Relaxed structures: amorphous Ti73Te27 oxide

A learned potential made each cell by melting and quenching, and DFT then relaxed it at 0 K.

A cell of the glass, with its volume free (O66Te9Ti24), relaxed in r2SCAN+rVV10:
99
Lattice="10.8744 0 0 0 10.8744 0 0 0 10.8744" pbc="T T T"
Ti 10.215 3 0.034
O 0.506 7.117 0.001
Te 9.611 6.455 0.115
O 2.295 8.74 0.086
Ti 1.999 0.924 0.403
O 6.743 2.55 0.433
O 10.416 4.747 0.356
Ti 6.145 6.38 0.367
O 0.397 10.761 0.561
O 3.555 1.969 0.81
O 4.443 7.144 0.817
Ti 0.553 8.992 0.767
Ti 4.569 3.388 1.116
O 7.178 7.542 1.142
Ti 3.94 9.01 1.313
O 9.324 2.234 1.396
O 3.283 4.507 1.743
O 5.652 5.119 1.684
O 2.874 10.521 1.811
Ti 7.587 2.671 2.118
O 1.29 1.631 2.308
O 8.217 9.888 2.305
O 5.438 9.287 2.4
Ti 3.96 6.119 2.478
O 0.387 8.632 2.517
O 7.889 4.348 2.612
O 2.93 7.782 2.556
O 5.727 2.775 2.678
Te 6.995 8.525 3.095
Te 9.635 0.084 3.169
Ti 2.733 0.736 3.354
O 8.197 1.38 3.541
Te 0.848 3.134 3.524
O 0.23 6.094 3.502
O 5.451 6.656 3.511
Ti 6.321 4.969 3.665
Ti 1.442 7.419 3.658
O 4.446 0.884 3.763
O 2.605 2.641 4.129
O 2.762 5.884 4.099
O 4.721 4.305 4.313
Te 9.271 6.01 4.323
O 10.556 1.889 4.446
O 9.625 4.154 4.512
Ti 5.19 2.351 4.582
O 1.867 10.655 4.633
O 6.781 9.581 4.739
O 9.554 10 4.769
O 6.935 3.057 4.892
O 7.377 5.727 4.989
Ti 8.658 2.576 5.125
O 1.252 8.168 5.314
O 3.98 9.252 5.291
Ti 3.096 4.537 5.36
O 1.221 4.058 5.521
O 5.565 0.865 5.976
Ti 5.507 9.661 5.999
O 9.957 6.077 6.1
O 4.28 2.949 6.19
Te 2.148 9.641 6.231
O 8.668 1.107 6.329
Ti 9.606 10.248 6.644
O 8.875 3.575 6.827
Ti 10.749 4.188 6.799
O 3.273 5.401 6.898
O 0.432 10.555 6.897
O 5.861 8.001 7.015
O 2.779 0.96 7.052
O 9.327 8.523 7.13
Te 4.582 1.478 7.514
O 0.035 2.467 7.74
Ti 10.38 7.089 7.714
Te 6.775 6.521 7.76
O 5.013 10.332 7.819
O 5.693 4.995 7.885
Ti 8.751 2.102 7.993
O 0.37 5.29 8.02
O 0.966 7.939 8.28
O 6.973 2.32 8.357
Ti 1.626 1.793 8.466
O 2.766 3.175 8.492
O 9.215 0.211 8.629
Ti 3.778 4.724 8.569
O 3.607 8.205 8.71
O 9.284 6.598 9.133
Ti 5.227 9.002 9.109
O 7.221 9.362 9.264
O 5.949 7.121 9.4
O 2.369 0.472 9.577
Ti 2.226 7.486 9.557
O 8.93 3.013 9.656
O 2.87 5.759 9.652
Ti 6.782 3.546 9.808
O 4.942 3.951 10.104
Te 8.449 10.317 10.235
O 0.929 2.295 10.344
O 7.421 5.174 10.37
O 9.651 8.913 10.612
O 4.795 9.689 10.67

A cell of the glass, with its volume free (O66Te9Ti24), relaxed in r2SCAN+rVV10:
99
Lattice="10.9869 0 0 0 10.9869 0 0 0 10.9869" pbc="T T T"
O 3.842 7.198 0.098
O 1.101 7.496 0.101
Ti 3.386 10.566 0.418
Ti 1.63 4.007 0.456
Ti 9.2 3.757 0.708
Ti 4.721 2.115 0.818
O 5.122 9.533 0.849
O 7.727 10.482 0.757
O 8.765 2.052 0.975
O 3.553 3.555 1.058
O 10.934 4.04 1.15
O 6.702 7.702 1.053
Te 9.514 0.278 1.216
Ti 10.485 7.994 1.173
O 5.604 5.29 1.53
O 9.268 6.793 1.506
Ti 2.59 7.544 1.529
O 3.574 0.939 1.618
O 2.664 9.315 1.611
O 2.325 5.451 1.684
Ti 7.424 6.135 1.667
Ti 6.76 9.515 1.901
O 6.105 2.199 2.005
O 8.301 4.381 2.207
O 0.07 1.229 2.343
O 10.149 9.457 2.293
Te 4.043 5.09 2.563
O 0.859 7.54 2.632
O 3.826 7.01 2.858
O 8.583 0.261 3.033
O 7.757 8.681 3.175
O 5.974 10.639 3.233
Ti 6.844 1.333 3.389
O 7.38 6.159 3.569
Te 0.902 0.924 3.969
Ti 9.278 9.675 3.992
Ti 8.146 4.425 4.126
O 8.089 2.549 4.243
Te 0.274 6.644 4.235
O 9.707 7.683 4.434
Te 4.413 9.519 4.662
O 10.743 10.605 4.738
O 5.789 1.797 4.834
O 0.126 2.388 4.865
Ti 7.521 7.553 4.875
O 3.485 0.256 4.957
O 9.65 4.802 5.019
O 5.711 7.783 5.099
O 6.826 4.328 5.441
O 1.19 7.759 5.397
O 8.124 9.313 5.495
O 3.237 2.93 5.736
Ti 4.333 1.514 6.026
Ti 7.189 2.679 6.1
O 5.5 10.255 6.08
Ti 10.654 3.53 6.21
O 4.074 5.716 6.179
O 3.432 8.818 6.176
O 1.075 4.746 6.349
O 7.927 0.845 6.359
O 7.464 6.713 6.477
Ti 2.891 4.475 6.644
Ti 5.584 6.711 6.797
O 8.802 3.22 7.037
Ti 7.397 10.313 6.957
Ti 1.699 8.307 7.139
O 5.757 2.387 7.266
O 3.984 0.758 7.744
O 0.074 2.554 7.687
O 5.176 8.066 7.833
Ti 4.134 9.851 7.775
O 2.199 9.86 7.917
O 0.104 8.15 8.145
O 8.741 9.825 8.13
O 2.316 6.941 8.192
O 3.44 3.929 8.313
O 5.862 5.413 8.384
O 6.098 10.542 8.421
Ti 9.323 2.211 8.641
Ti 5.819 1.324 8.887
Ti 9.441 8.471 9.019
O 7.61 1.631 9.075
Te 8.335 5.542 9.055
Te 1.325 1.099 9.164
O 7.894 7.392 9.187
O 10.11 6.238 9.414
O 10.449 0.902 9.51
Ti 0.966 6.679 9.452
Te 4.578 4.729 9.594
O 3.942 9.457 9.675
O 9.433 3.62 9.755
O 1.613 5.08 10.018
O 5.446 3.133 10.06
O 4.743 0.841 10.436
O 1.63 2.465 10.447
Te 5.272 8.234 10.409
O 1.785 10.867 10.551
O 9.881 8.95 10.684
O 7.845 5.184 10.879

A cell of the glass, with its volume free (O66Te9Ti24), relaxed in r2SCAN+rVV10:
99
Lattice="10.6046 0 0 0 10.6046 0 0 0 10.6046" pbc="T T T"
O 5.517 2.061 0.137
O 4.91 7.094 0.132
Te 9.879 3.576 0.212
Ti 9.622 10.532 0.287
O 9.831 8.665 0.505
O 5.429 9.727 0.558
Ti 3.853 5.433 0.711
O 10.097 1.784 0.932
Ti 8.633 7.281 0.854
O 2.562 8.582 0.927
O 7.804 3.255 1.064
Te 6.023 0.746 1.408
O 5.814 4.687 1.431
O 10.582 6.658 1.44
Ti 4.26 8.348 1.351
O 0.74 10.264 1.515
O 3.155 3.998 1.626
Ti 0.82 8.397 1.738
O 8.531 5.585 2.009
O 7.775 8.13 2.124
O 4.267 0.881 2.152
O 3.881 6.592 2.197
O 9.006 0.024 2.339
O 0.607 4.31 2.529
Ti 7.098 4.325 2.695
Ti 0.061 0.987 2.777
O 1.702 1.926 2.796
Te 10.099 5.709 3.163
Ti 2.291 3.804 3.251
O 1.754 7.69 3.326
O 10.136 8.359 3.319
O 4.459 8.702 3.266
Ti 8.488 9.306 3.467
O 6.456 2.795 3.574
O 6.808 10.19 3.628
Te 3.132 0.75 3.789
O 6.625 5.503 4.017
Ti 3.401 6.997 4.034
O 3.675 2.621 4.145
O 9.011 4.213 4.083
O 2.916 5.282 4.141
O 0.814 10.287 4.121
O 9.937 1.738 4.308
Ti 5.788 9.08 4.54
O 4.751 0.504 4.908
O 7.44 8.006 4.882
Ti 0.861 8.479 4.882
Ti 5.455 2.501 5.023
O 1.156 3.579 5.128
O 9.196 9.8 5.335
O 4.936 7.093 5.357
Ti 9.851 3.396 5.538
O 2.628 8.027 5.532
Ti 0.035 0.511 5.724
O 1.973 1.199 5.661
Ti 6.377 5.881 5.76
O 5.658 4.094 5.945
O 10.309 7.459 5.858
O 6.55 1.448 6.215
Ti 8.654 8.164 6.307
O 5.614 9.33 6.32
O 8.174 3.487 6.727
O 10.159 1.886 6.773
O 4.109 2.194 6.826
Te 2.124 2.852 6.751
O 3.196 4.516 6.814
O 10.251 4.768 6.829
O 7.937 6.318 6.858
O 0.766 9.728 6.867
Ti 4.837 0.334 7.005
Ti 4.151 8.006 7.047
O 3.495 9.746 7.413
O 5.428 5.869 7.57
Te 7.643 1.925 7.73
Ti 4.679 4.099 7.815
O 8.167 9.103 7.817
Ti 8.92 4.943 8.019
O 3.033 7.204 8.151
O 5.933 0.263 8.452
O 6.288 3.055 8.485
O 5.577 8.188 8.485
Te 1.484 9.599 8.641
O 2.205 0.996 8.749
Te 1.411 6.1 8.706
O 0.52 7.763 8.795
O 3.394 3.263 9.073
Ti 6.951 9.37 9.126
O 8.969 3.181 9.175
Ti 6.009 6.528 9.325
O 10.506 10.483 9.305
O 10.05 5.552 9.352
O 7.401 5.22 9.567
O 4.947 4.882 9.736
O 0.983 3.237 9.893
O 7.452 7.704 10.061
Te 2.513 2.131 10.221
O 7.894 10.58 10.311
O 2.292 5.905 10.401
Ti 6.482 3.73 10.462

A cell of the glass, with its volume free (O68Te9Ti25), relaxed in r2SCAN+rVV10:
102
Lattice="10.9349 0 0 0 10.9349 0 0 0 10.9349" pbc="T T T"
O 9.938 4.915 0.121
Ti 3.778 1.533 0.194
Te 8.018 4.906 0.19
O 6.981 10.162 0.342
O 5.461 2.469 0.38
Te 3.406 8.181 0.42
Ti 0.35 9.173 0.493
O 3.139 3.353 0.553
O 0.229 2.315 0.769
O 9.43 9.135 1.034
O 8.37 3.077 1.08
Ti 4.799 3.893 1.26
O 1.736 7.984 1.349
O 6.685 7.776 1.402
O 4.232 9.547 1.429
O 3.229 0.93 1.804
Ti 6.352 9.743 1.993
Te 9.918 2.847 2.084
O 3.799 6.929 2.102
O 5.91 5.085 2.267
O 0.462 10.178 2.321
O 9.253 1.106 2.466
Ti 5.686 6.806 2.604
Ti 9.444 10.245 2.596
O 9.109 5.428 2.688
O 5.576 0.27 2.87
O 4.228 3.171 2.996
O 7.799 9.618 3.061
Te 2.549 2.398 3.192
Ti 2.128 7.323 3.163
Ti 4.014 10.406 3.225
O 0.308 7.189 3.317
O 5.227 8.744 3.394
O 2.524 9.035 3.695
Te 9.545 6.549 4.049
O 2.749 0.648 4.113
Ti 1.008 10.322 4.22
O 2.5 5.904 4.292
O 6.508 6.906 4.292
O 10.016 9.892 4.383
O 2.514 3.151 5.016
O 0.577 0.989 5.119
Te 7.127 2.173 5.092
O 9.218 2.873 5.091
O 10.65 5.243 5.1
Ti 5.768 8.685 5.182
O 7.726 0.447 5.273
O 4.562 10.144 5.306
O 8.208 5.394 5.542
O 5.533 4.41 5.583
O 5.291 1.755 5.724
Ti 1.766 5.104 5.752
O 1.147 9.346 5.758
Ti 6.432 5.903 5.905
O 7.361 8.93 5.939
Ti 8.879 9.949 5.918
O 5.021 7.38 6.232
Ti 1.407 1.922 6.418
Te 9.553 4.161 6.403
Ti 4.299 3.346 6.532
O 0.608 3.578 6.596
O 1.358 6.681 6.637
O 9.662 8.388 6.767
Ti 4.486 0.266 6.891
O 3.101 4.694 6.936
Te 2.238 8.357 6.905
O 3.218 1.759 6.997
O 7.494 2.726 6.967
O 9.37 0.059 7.328
O 6.725 6.337 7.707
O 2.906 10.341 7.733
O 5.355 9.566 7.768
O 0.831 1.172 8.043
O 5.623 0.996 8.133
O 5.154 3.469 8.172
Ti 5.551 7.621 8.15
O 0.979 8.809 8.275
O 10.35 6.211 8.429
Ti 10.102 8.05 8.433
Ti 6.727 2.566 8.621
O 4.031 6.773 8.725
Ti 9.301 0.339 9.084
Ti 1.712 10.712 9.075
O 9.789 2.087 9.334
O 8.815 9.219 9.295
O 7.544 0.85 9.413
O 0.924 4.056 9.4
Ti 6.05 10.468 9.431
O 7.628 3.925 9.533
Te 3.47 5.075 9.525
O 6.245 8.457 9.696
Ti 0.561 2.382 9.84
O 2.251 1.35 9.997
Ti 0.226 5.768 9.974
O 10.898 10.593 10.085
O 4.589 0.056 10.249
O 8.263 6.734 10.239
O 2.109 6.127 10.371
O 10.901 7.687 10.409
O 2.163 9.596 10.582
O 4.805 5.315 10.84
Ti 7.875 8.385 10.751

A cell of the glass, with its volume free (O66Te9Ti24), relaxed in r2SCAN+rVV10:
99
Lattice="10.8454 0 0 0 10.8454 0 0 0 10.8454" pbc="T T T"
O 4.719 1.108 0.022
O 2.965 10.225 0.032
O 2.922 3.919 0.273
Te 4.756 4.607 0.332
O 3.261 7.323 0.317
O 10.532 7.677 0.302
O 0.992 5.574 0.527
O 7.15 1.31 0.628
O 6.037 7.935 0.588
O 9.207 4.937 0.949
O 1.589 1.102 0.993
Ti 1.458 7.56 1.081
Ti 9.79 9.29 1.186
O 0.997 9.327 1.449
Ti 5.573 1.521 1.581
O 0.151 3.163 1.623
O 5.297 3.331 1.633
O 9.977 0.279 1.741
Ti 4.738 7.639 1.814
Ti 2.732 10.502 1.967
Te 1.455 4.407 2.259
O 4.351 5.935 2.427
O 8.945 8.372 2.389
O 3.646 8.994 2.368
Ti 0.296 1.43 2.467
O 3.916 0.9 2.646
O 1.328 6.975 2.733
Te 8.893 4.291 2.813
O 7.857 5.849 2.868
O 6.586 0.71 3.056
O 2.007 2.767 3.222
O 5.855 7.64 3.342
O 10.651 5.06 3.357
O 1.591 0.276 3.514
Ti 7.913 7.539 3.729
O 10.27 2.05 4.039
O 5.882 4.444 4.202
Ti 5.085 6.04 4.194
Te 6.014 10.303 4.33
Ti 2.976 1.731 4.397
Ti 0.317 6.916 4.421
O 7.606 9.289 4.374
O 0.687 8.662 4.617
O 3.161 5.999 4.654
O 9.412 7.108 4.716
O 8.625 4.13 4.897
O 4.657 1.611 5.129
O 3.255 9.76 5.211
O 6.914 6.559 5.335
Ti 1.426 10.135 5.347
Ti 7.075 4.615 5.626
Te 9.467 1.598 5.672
O 2.764 3.414 5.693
O 10.433 10.823 5.745
O 6.735 0.275 5.898
O 2.064 1.11 5.944
O 0.857 6.425 6.159
O 4.958 5.539 6.347
Te 3.051 5.255 6.378
O 5.314 8.382 6.397
O 6.696 3.016 6.572
Ti 5.559 1.475 6.751
O 10.582 2.583 6.855
Te 8.931 9.142 6.886
Ti 3.764 9.214 6.879
O 1.68 9.401 7.123
Ti 6.24 6.978 7.185
O 3.126 7.347 7.314
Ti 2.591 2.276 7.392
O 4.472 0.074 7.522
O 7.214 5.24 7.541
Ti 1.119 7.646 7.544
O 4.244 2.669 7.689
O 7.569 8.17 7.892
O 10.257 8.241 7.921
O 8.79 10.677 7.895
O 1.646 3.525 8.443
Ti 6.948 3.573 8.419
O 6.523 1.587 8.569
Ti 10.446 3.132 8.645
O 8.632 3.189 8.908
O 5.542 7.109 8.949
O 3.777 9.08 8.931
O 2.531 0.955 8.955
O 3.566 5.348 9.185
O 1.585 6.894 9.19
O 10.662 4.915 9.257
Ti 3.658 7.27 9.283
Ti 4.328 10.808 9.514
O 6.248 10.099 9.641
O 0.04 1.779 9.725
Ti 1.853 4.925 9.736
Te 7.703 0.557 9.798
O 5.865 3.834 9.857
Ti 7.122 8.153 9.982
O 8.23 6.751 10.051
Te 1.229 0.253 10.163
Ti 9.826 6.01 10.579
O 8.474 9.403 10.666

A cell of the glass, with its volume free (O66Te9Ti24), relaxed in r2SCAN+rVV10:
99
Lattice="10.866 0 0 0 10.866 0 0 0 10.866" pbc="T T T"
Ti 8.764 8.285 0.241
Te 8.277 0.814 0.392
O 4.04 4.192 0.392
O 7.928 3.891 0.69
Ti 2.404 9.369 0.674
O 5.229 1.937 0.816
O 9.168 6.556 0.945
O 10.844 1.538 1.066
O 2.209 0.361 1.265
Te 3.847 5.84 1.254
Ti 7.602 5.553 1.384
O 7.322 8.618 1.501
Ti 0.197 6.052 1.591
O 0.996 8.321 1.561
O 5.89 6.094 1.813
O 3.598 8.96 2.014
Ti 4.57 2.958 2.139
O 2.018 5.701 2.118
O 8.095 0.442 2.244
O 2.466 2.826 2.287
O 10.817 4.356 2.328
Ti 1.046 1.163 2.517
O 4.159 4.795 2.855
O 9.379 8.889 2.944
Ti 7.624 9.566 2.921
O 6.424 3.67 2.998
O 7.953 5.881 3.221
Ti 0.392 8.671 3.247
O 10.624 6.788 3.345
O 4.579 1.665 3.389
Te 1.483 4.016 3.447
O 0.521 10.543 3.375
O 5.793 9.832 3.631
Ti 3.877 8.819 3.747
Ti 5.797 5.715 3.823
O 0.627 2.342 3.911
O 4.641 7.186 3.94
Te 7.896 2.918 3.98
Ti 9.029 7.045 4.342
O 2.087 8.38 4.261
Ti 5.258 0.556 4.621
O 7.819 8.631 4.746
O 7.001 1.489 4.816
O 3.652 10.364 4.905
O 5.097 4.523 5.114
O 6.684 6.412 5.344
O 10.587 8.465 5.278
O 7.86 3.938 5.534
O 9.386 6.092 5.733
Te 10.168 10.574 5.784
Te 6.288 8.515 5.914
O 1.384 6.431 6.096
Ti 1.373 8.2 6.099
O 1.204 10.428 6.116
O 4.594 1.372 6.176
O 6.425 10.438 6.315
O 10.278 1.495 6.376
Ti 2.942 0.476 6.503
Ti 6.259 4.719 6.463
Te 3.216 5.923 6.847
O 3.385 7.831 6.87
O 10.539 3.776 7.122
Ti 6.381 1.34 7.271
Ti 9.463 5.153 7.347
O 2.304 2.029 7.407
O 6.006 3.154 7.359
O 7.271 7.992 7.405
O 9.759 9.876 7.512
O 5.142 5.825 7.629
O 3.417 10.291 7.796
O 8.101 1.592 7.923
Ti 9.847 2.235 7.987
O 7.568 5.316 7.971
O 1.228 8.556 8.082
O 10.394 6.324 8.264
O 2.42 5.835 8.555
O 5.495 1.019 8.794
Ti 6.485 6.98 8.763
Ti 3.38 8.734 8.829
Te 2.921 3.042 8.896
O 9.143 3.793 9.126
O 4.982 7.93 9.053
Ti 10.728 9.756 9.082
O 10.624 0.99 9.187
Ti 0.888 6.872 9.299
Te 7.323 3.952 9.638
O 1.236 3.064 9.722
O 7.689 7.973 9.831
O 3.158 1.522 10.011
O 10.437 8.208 10.028
O 1.356 10.295 10.06
O 2.436 7.936 10.247
O 6.786 5.697 10.287
Ti 4.957 0.572 10.437
O 3.941 9.896 10.395
Ti 1.16 1.271 10.523
O 0.684 5.837 10.733
O 9.32 10.176 10.788
O 6.698 10.781 10.821
